Relaxed structures from a DFT study of gaseous CHFCl; name: chlorofluoromethyl radical

They can include metastable forms and fragments. An ion may have rearranged or come apart. Learned potentials proposed many of the starting structures.

The neutral form of CHFCl (1 C, 1 Cl, 1 F and 1 H atoms, doublet), relaxed in ωB97X-D3(BJ):
4
pbc="F F F"
C -0.153 -0.121 -0.167
H -0.31 0.609 -0.954
F -0.99 -0.007 0.864
Cl 1.454 -0.482 0.257

The cation of CHFCl (1 C, 1 Cl, 1 F and 1 H atoms, charge +1, singlet), relaxed in ωB97X-D3(BJ):
4
pbc="F F F"
C -0.075 0.047 -0.05
H -0.347 0.544 -0.988
F -0.961 -0.022 0.832
Cl 1.382 -0.569 0.206

The anion of CHFCl (1 C, 1 Cl, 1 F and 1 H atoms, charge -1, singlet), relaxed in ωB97X-D3(BJ):
4
pbc="F F F"
C -0.277 -0.33 -0.354
H -0.177 0.667 -0.833
F -1.078 0.005 0.79
Cl 1.533 -0.342 0.397
